Relaxed structures: Im-3m Nb(110) on P42/mnm Ti2N(110)

11 cells of Nb(110) on 4 of Ti2N(110), with [3-3-1] along [1-10]; the film is strained by +3.3% and −3.2% in the plane and +0.3% along its normal. The learned potential PET-MAD placed the film on the substrate, for up to three pairs of terminations. DFT then relaxed up to 6 Å on each side of the interface, with the rest of the substrate held and the rest of the film rigid, and the same atoms of each slab alone.

The interface (N32Nb55Ti64), relaxed in r2SCAN+rVV10:
151
Lattice="0 6.9766 0 -12.0942 0 0 0 0 38.4" pbc="T T F"
Ti -9.07 6.96 7.179
Ti -6.047 6.96 7.179
Ti -3.023 6.96 7.179
Ti 0 6.96 7.179
Ti -10.583 2.092 8.547
Ti -7.559 2.092 8.547
Ti -4.535 2.092 8.547
Ti -1.512 2.092 8.547
N -9.071 3.478 8.454
N -6.047 3.478 8.454
N -3.024 3.478 8.454
N 0 3.478 8.454
N -10.582 6.969 8.469
N -7.559 6.969 8.469
N -4.535 6.969 8.469
N -1.512 6.969 8.469
Ti -10.581 4.868 8.55
Ti -7.558 4.868 8.55
Ti -4.534 4.868 8.55
Ti -1.511 4.868 8.55
Ti -9.071 6.971 9.909
Ti -6.047 6.971 9.909
Ti -3.024 6.971 9.909
Ti 0 6.971 9.909
Ti -9.071 3.485 10.58
Ti -6.047 3.485 10.58
Ti -3.024 3.485 10.58
Ti 0 3.485 10.58
Ti -10.582 1.411 11.978
Ti -7.559 1.411 11.978
Ti -4.535 1.411 11.978
Ti -1.512 1.411 11.978
N -10.582 3.483 11.987
N -7.559 3.483 11.987
N -4.535 3.483 11.987
N -1.512 3.483 11.987
Ti -10.582 5.558 11.979
Ti -7.559 5.558 11.979
Ti -4.535 5.558 11.979
Ti -1.512 5.558 11.979
N -9.071 6.974 11.974
N -6.047 6.974 11.974
N -3.024 6.974 11.974
N 0 6.974 11.974
Ti -9.071 3.488 13.386
Ti -6.047 3.488 13.386
Ti -3.024 3.488 13.386
Ti 0 3.488 13.386
Ti -9.071 0 14.036
Ti -6.047 0 14.036
Ti -3.024 0 14.036
Ti 0 0 14.036
Ti -10.584 2.068 15.435
Ti -7.556 2.065 15.431
Ti -4.531 2.063 15.444
N -9.071 3.488 15.428
N -6.043 3.486 15.44
N -3.024 3.488 15.448
N -0.004 3.49 15.44
Ti -10.585 4.911 15.431
Ti -7.557 4.908 15.435
Ti -1.516 4.913 15.444
N -10.6 0.001 15.455
N -4.531 0.001 15.481
Ti -1.514 2.066 15.453
Ti -4.532 4.91 15.453
N -7.541 6.975 15.454
N -1.516 6.975 15.481
Ti -9.07 0 16.806
Ti -3.024 0 16.929
Ti -0.009 0.01 16.908
Ti -6.038 6.967 16.908
Ti -9.07 3.488 17.474
Ti -6.045 3.48 17.491
Ti -3.023 3.488 17.51
Ti -0.002 3.495 17.491
N -9.07 0 18.829
N -10.573 3.497 18.86
N -7.567 3.48 18.861
N -4.543 3.473 18.889
N -1.504 3.503 18.888
N -12.065 0.041 19.035
Ti -10.504 1.397 18.995
Ti -7.564 1.372 18.97
Ti -4.574 1.371 19.037
Ti -1.514 1.411 18.979
Ti -10.576 5.605 18.97
Ti -7.637 5.579 18.995
Ti -4.533 5.565 18.978
Ti -1.472 5.605 19.036
N -6.076 6.936 19.034
N -3.023 -0.001 19.056
Ti -9.071 3.488 20.234
Ti -12.091 3.427 20.25
Ti -6.05 3.55 20.25
Ti -3.023 3.49 20.298
Nb -11.93 0.3 21.237
Nb -6.211 6.674 21.236
Nb -3.024 6.973 21.242
Nb -8.37 1.29 21.878
Nb -9.772 5.684 21.879
Nb -5.038 1.958 22.143
Nb -1.011 5.015 22.143
Nb -1.757 2.314 22.32
Nb -4.293 4.656 22.322
Nb -10.642 2.909 22.394
Nb -7.5 4.064 22.395
Nb -1.359 0.252 24.231
Nb -4.691 6.72 24.23
Nb -10.168 0.833 24.284
Nb -6.851 1.57 24.333
Nb -11.292 5.403 24.333
Nb -7.976 6.14 24.285
Nb -3.526 2.219 24.445
Nb -2.522 4.754 24.445
Nb -0.221 2.855 24.506
Nb -9.072 3.486 24.47
Nb -5.828 4.117 24.508
Nb -11.821 0.633 26.708
Nb -8.522 1.267 26.708
Nb -5.224 1.901 26.708
Nb -1.925 2.536 26.708
Nb -10.721 3.17 26.708
Nb -7.423 3.804 26.708
Nb -4.124 4.438 26.708
Nb -0.826 5.073 26.708
Nb -9.622 5.707 26.708
Nb -6.323 6.341 26.708
Nb -3.025 6.975 26.708
Nb -1.378 0.318 29.06
Nb -10.174 0.952 29.06
Nb -6.876 1.586 29.06
Nb -3.577 2.22 29.06
Nb -0.279 2.855 29.06
Nb -9.075 3.489 29.06
Nb -5.776 4.123 29.06
Nb -2.478 4.757 29.06
Nb -11.274 5.391 29.06
Nb -7.975 6.026 29.06
Nb -4.677 6.66 29.06
Nb -3.035 0.002 31.29
Nb -11.831 0.636 31.29
Nb -8.532 1.27 31.29
Nb -5.234 1.905 31.29
Nb -1.935 2.539 31.29
Nb -10.731 3.173 31.29
Nb -7.433 3.807 31.29
Nb -4.134 4.441 31.29
Nb -0.836 5.076 31.29
Nb -9.632 5.71 31.29
Nb -6.333 6.344 31.29

The strained slab of Im-3m Nb(110) alone (Nb55), relaxed in r2SCAN+rVV10:
55
Lattice="0 6.9766 0 -12.0942 0 0 0 0 22.4" pbc="T T F"
Nb -11.827 0.627 6.632
Nb -8.528 1.261 6.632
Nb -5.23 1.895 6.633
Nb -1.931 2.529 6.633
Nb -10.727 3.164 6.632
Nb -7.429 3.798 6.632
Nb -4.13 4.431 6.633
Nb -0.832 5.066 6.633
Nb -9.628 5.701 6.633
Nb -6.329 6.336 6.631
Nb -3.03 6.969 6.631
Nb -1.377 0.314 8.866
Nb -10.173 0.948 8.866
Nb -6.875 1.583 8.866
Nb -3.576 2.216 8.866
Nb -0.277 2.851 8.866
Nb -9.073 3.485 8.866
Nb -5.775 4.119 8.865
Nb -2.477 4.753 8.866
Nb -11.272 5.388 8.865
Nb -7.974 6.022 8.865
Nb -4.676 6.656 8.865
Nb -11.815 0.633 11.2
Nb -8.517 1.267 11.2
Nb -5.218 1.901 11.2
Nb -1.92 2.536 11.2
Nb -10.716 3.17 11.2
Nb -7.417 3.804 11.2
Nb -4.119 4.438 11.2
Nb -0.821 5.073 11.2
Nb -9.616 5.707 11.2
Nb -6.318 6.341 11.2
Nb -3.019 6.975 11.2
Nb -1.373 0.318 13.552
Nb -10.169 0.952 13.552
Nb -6.87 1.586 13.552
Nb -3.572 2.22 13.552
Nb -0.274 2.855 13.552
Nb -9.069 3.489 13.552
Nb -5.771 4.123 13.552
Nb -2.473 4.757 13.552
Nb -11.268 5.392 13.552
Nb -7.97 6.026 13.552
Nb -4.671 6.66 13.552
Nb -3.03 0.002 15.782
Nb -11.825 0.636 15.782
Nb -8.527 1.27 15.782
Nb -5.228 1.905 15.782
Nb -1.93 2.539 15.782
Nb -10.726 3.173 15.782
Nb -7.427 3.807 15.782
Nb -4.129 4.441 15.782
Nb -0.831 5.076 15.782
Nb -9.626 5.71 15.782
Nb -6.328 6.344 15.782

The interface (N32Nb55Ti64), relaxed in r2SCAN+rVV10:
151
Lattice="0 6.9766 0 -12.0942 0 0 0 0 38.4" pbc="T T F"
N -9.073 6.972 7.367
N -6.049 6.972 7.367
N -3.026 6.972 7.367
N -0.002 6.972 7.367
Ti -10.583 1.412 7.586
Ti -7.559 1.412 7.586
Ti -4.536 1.412 7.586
Ti -1.512 1.412 7.586
N -10.584 3.483 7.569
N -7.56 3.483 7.569
N -4.537 3.483 7.569
N -1.513 3.483 7.569
Ti -10.582 5.556 7.586
Ti -7.559 5.556 7.586
Ti -4.535 5.556 7.586
Ti -1.511 5.556 7.586
Ti -9.071 3.485 8.836
Ti -6.047 3.485 8.836
Ti -3.024 3.485 8.836
Ti 0 3.485 8.836
Ti -9.071 6.972 9.527
Ti -6.047 6.972 9.527
Ti -3.024 6.972 9.527
Ti 0 6.972 9.527
Ti -10.583 2.065 10.941
Ti -7.559 2.065 10.941
Ti -4.536 2.065 10.941
Ti -1.512 2.065 10.941
N -9.071 3.486 10.918
N -6.048 3.486 10.918
N -3.024 3.486 10.918
N -0.001 3.486 10.918
Ti -10.583 4.904 10.943
Ti -7.559 4.904 10.943
Ti -4.536 4.904 10.943
Ti -1.512 4.904 10.943
N -10.582 6.972 10.949
N -7.559 6.972 10.949
N -4.535 6.972 10.949
N -1.512 6.972 10.949
Ti -9.071 0 12.338
Ti -6.047 0 12.338
Ti -3.024 0 12.338
Ti 0 0 12.338
Ti -9.071 3.488 12.988
Ti -6.047 3.488 12.988
Ti -3.024 3.488 12.988
Ti 0 3.488 12.988
N -9.071 0 14.407
N -6.047 0 14.407
N -3.024 0 14.407
N 0 0 14.407
Ti -10.582 1.419 14.407
Ti -7.559 1.419 14.407
Ti -4.535 1.419 14.407
Ti -1.512 1.419 14.407
N -10.582 3.488 14.407
N -7.559 3.488 14.407
N -4.535 3.488 14.407
N -1.512 3.488 14.407
Ti -10.582 5.558 14.407
Ti -7.559 5.558 14.407
Ti -4.535 5.558 14.407
Ti -1.512 5.558 14.407
Ti -3.029 3.448 15.819
Ti -0.007 3.45 15.814
Ti -9.077 3.453 15.815
Ti -6.052 3.457 15.813
Ti -12.087 0.102 16.48
Ti -9.065 0.095 16.475
Ti -6.042 0.058 16.481
Ti -3.016 0.072 16.481
Ti -10.604 4.975 17.721
Ti -1.53 4.961 17.733
N -6.061 3.503 17.842
Ti -4.55 4.932 17.775
Ti -7.559 4.95 17.773
N -10.557 0.064 17.935
N -1.481 0.051 17.947
Ti -4.545 2.093 17.934
N -9.093 3.527 17.851
N -3.038 3.513 17.86
N -0.02 3.546 17.853
N -7.535 0.048 17.95
N -4.51 0.032 17.957
Ti -10.61 2.15 17.986
Ti -7.587 2.12 17.954
Ti -1.524 2.125 17.979
Ti -6.011 6.796 19.326
Ti -2.976 6.822 19.324
Ti -12.037 6.904 19.324
Ti -9.028 6.948 19.304
Ti -9.157 4.12 19.816
Ti -6.163 3.587 19.883
Ti -3.187 3.822 19.886
Ti -0.165 3.997 19.853
Nb -3.05 1.45 21.638
Nb -11.761 1.938 21.581
Nb -7.472 5.362 21.736
Nb -4.284 5.928 21.748
Nb -6.332 0.944 21.758
Nb -8.465 2.604 21.773
Nb -1.023 6.449 21.81
Nb -9.737 0.128 21.924
Nb -10.743 4.595 21.96
Nb -5.139 3.405 22.112
Nb -1.87 3.943 22.083
Nb -8.014 0.546 24.144
Nb -1.375 1.729 24.135
Nb -10.19 2.385 24.139
Nb -2.525 6.274 24.125
Nb -11.325 6.892 24.149
Nb -4.69 1.123 24.161
Nb -6.924 3.06 24.2
Nb -3.594 3.678 24.221
Nb -0.292 4.288 24.192
Nb -9.114 4.955 24.159
Nb -5.86 5.66 24.159
Nb -9.665 0.206 26.5
Nb -6.367 0.841 26.5
Nb -3.068 1.475 26.5
Nb -11.864 2.109 26.5
Nb -8.566 2.743 26.5
Nb -5.268 3.378 26.5
Nb -1.969 4.012 26.5
Nb -10.765 4.646 26.5
Nb -7.466 5.28 26.5
Nb -4.168 5.915 26.5
Nb -0.87 6.549 26.5
Nb -8.019 0.525 28.852
Nb -4.721 1.16 28.852
Nb -1.422 1.794 28.852
Nb -10.218 2.428 28.852
Nb -6.919 3.062 28.852
Nb -3.621 3.697 28.852
Nb -0.323 4.331 28.852
Nb -9.118 4.965 28.852
Nb -5.82 5.599 28.852
Nb -2.522 6.234 28.852
Nb -11.317 6.868 28.852
Nb -9.675 0.209 31.083
Nb -6.377 0.844 31.083
Nb -3.079 1.478 31.083
Nb -11.874 2.112 31.083
Nb -8.576 2.746 31.083
Nb -5.277 3.381 31.083
Nb -1.979 4.015 31.083
Nb -10.775 4.649 31.083
Nb -7.476 5.283 31.083
Nb -4.178 5.918 31.083
Nb -0.879 6.552 31.083

The interface (N32Nb55Ti64), relaxed in r2SCAN+rVV10:
151
Lattice="0 6.9766 0 -12.0942 0 0 0 0 38.4" pbc="T T F"
Ti -9.075 3.486 7.29
Ti -6.051 3.486 7.29
Ti -3.028 3.486 7.29
Ti -0.004 3.486 7.29
Ti -9.072 6.971 7.807
Ti -6.048 6.971 7.807
Ti -3.024 6.971 7.807
Ti -0.001 6.971 7.807
N -10.583 6.974 9.118
N -7.56 6.974 9.118
N -4.536 6.974 9.118
N -1.512 6.974 9.118
Ti -10.582 2.069 9.247
Ti -7.558 2.069 9.247
Ti -4.535 2.069 9.247
Ti -1.511 2.069 9.247
N -9.071 3.488 9.275
N -6.048 3.488 9.275
N -3.024 3.488 9.275
N -0.001 3.488 9.275
Ti -10.583 4.905 9.253
Ti -7.559 4.905 9.253
Ti -4.536 4.905 9.253
Ti -1.512 4.905 9.253
Ti -9.071 0.003 10.608
Ti -6.048 0.003 10.608
Ti -3.024 0.003 10.608
Ti -0.001 0.003 10.608
Ti -9.071 3.489 11.296
Ti -6.048 3.489 11.296
Ti -3.024 3.489 11.296
Ti -0.001 3.489 11.296
N -9.071 0 12.681
N -6.047 0 12.681
N -3.024 0 12.681
N 0 0 12.681
Ti -10.582 1.419 12.681
Ti -7.559 1.419 12.681
Ti -4.535 1.419 12.681
Ti -1.512 1.419 12.681
N -10.582 3.488 12.681
N -7.559 3.488 12.681
N -4.535 3.488 12.681
N -1.512 3.488 12.681
Ti -10.582 5.558 12.681
Ti -7.559 5.558 12.681
Ti -4.535 5.558 12.681
Ti -1.512 5.558 12.681
Ti -9.071 3.488 14.1
Ti -6.047 3.488 14.1
Ti -3.024 3.488 14.1
Ti 0 3.488 14.1
Ti -9.071 0 14.75
Ti -6.047 0 14.75
Ti -3.024 0 14.75
Ti 0 0 14.75
N -10.593 0.009 16.163
N -7.561 0 16.163
Ti -10.582 2.08 16.169
Ti -7.556 2.079 16.192
Ti -4.54 2.066 16.178
Ti -1.514 2.069 16.171
N -9.075 3.487 16.182
N -6.047 3.486 16.183
N -3.026 3.482 16.167
N 0 3.492 16.172
Ti -10.579 4.91 16.165
Ti -7.564 4.896 16.19
Ti -4.538 4.894 16.162
Ti -1.513 4.903 16.161
N -4.529 6.964 16.16
N -1.508 6.972 16.172
Ti -9.086 0.017 17.57
Ti -0.001 0.014 17.612
Ti -3.018 6.944 17.59
Ti -6.039 6.952 17.564
Ti -9.022 3.505 18.29
Ti -6.089 3.488 18.294
Ti -3.042 3.482 18.252
Ti -0.002 3.514 18.256
Ti -4.509 1.355 19.488
Ti -10.641 5.641 19.539
Ti -7.554 5.585 19.536
N -6.035 0.013 19.625
Ti -7.553 1.401 19.564
Ti -1.468 1.398 19.579
Ti -10.509 1.516 19.638
N -4.534 3.417 19.611
N -1.527 3.48 19.591
N -10.576 3.576 19.587
Ti -1.573 5.552 19.643
N -9.076 6.952 19.624
N -3.021 0.013 19.694
Ti -4.586 5.483 19.67
N -0.002 0.035 19.79
N -7.578 3.496 19.788
Nb -4.867 2.905 21.707
Nb -1.561 3.388 21.675
Nb -10.411 3.89 21.687
Nb -6.04 0.205 21.785
Nb -9.124 6.624 21.802
Nb -2.828 0.825 21.915
Nb -7.075 4.606 21.908
Nb -11.571 1.39 22.017
Nb -8.177 2.193 21.972
Nb -0.352 5.918 21.986
Nb -3.675 5.318 22.149
Nb -4.36 0.592 24.232
Nb -1.036 1.194 24.227
Nb -6.522 2.458 24.243
Nb -3.217 3.068 24.238
Nb -12.018 3.682 24.23
Nb -8.736 4.336 24.237
Nb -10.892 6.201 24.222
Nb -7.615 6.884 24.244
Nb -9.828 1.798 24.26
Nb -5.428 4.993 24.287
Nb -2.101 5.604 24.264
Nb -5.973 0.224 26.558
Nb -2.674 0.858 26.558
Nb -11.47 1.493 26.558
Nb -8.172 2.127 26.558
Nb -4.873 2.761 26.558
Nb -1.575 3.395 26.558
Nb -10.371 4.03 26.558
Nb -7.072 4.664 26.558
Nb -3.774 5.298 26.558
Nb -0.475 5.932 26.558
Nb -9.271 6.566 26.558
Nb -4.326 0.543 28.91
Nb -1.028 1.177 28.91
Nb -9.824 1.812 28.91
Nb -6.525 2.446 28.91
Nb -3.227 3.08 28.91
Nb -12.023 3.714 28.91
Nb -8.724 4.348 28.91
Nb -5.426 4.983 28.91
Nb -2.127 5.617 28.91
Nb -10.923 6.251 28.91
Nb -7.625 6.885 28.91
Nb -5.983 0.227 31.141
Nb -2.684 0.861 31.141
Nb -11.48 1.496 31.141
Nb -8.182 2.13 31.141
Nb -4.883 2.764 31.141
Nb -1.585 3.398 31.141
Nb -10.381 4.033 31.141
Nb -7.082 4.667 31.141
Nb -3.784 5.301 31.141
Nb -0.485 5.935 31.141
Nb -9.281 6.57 31.141
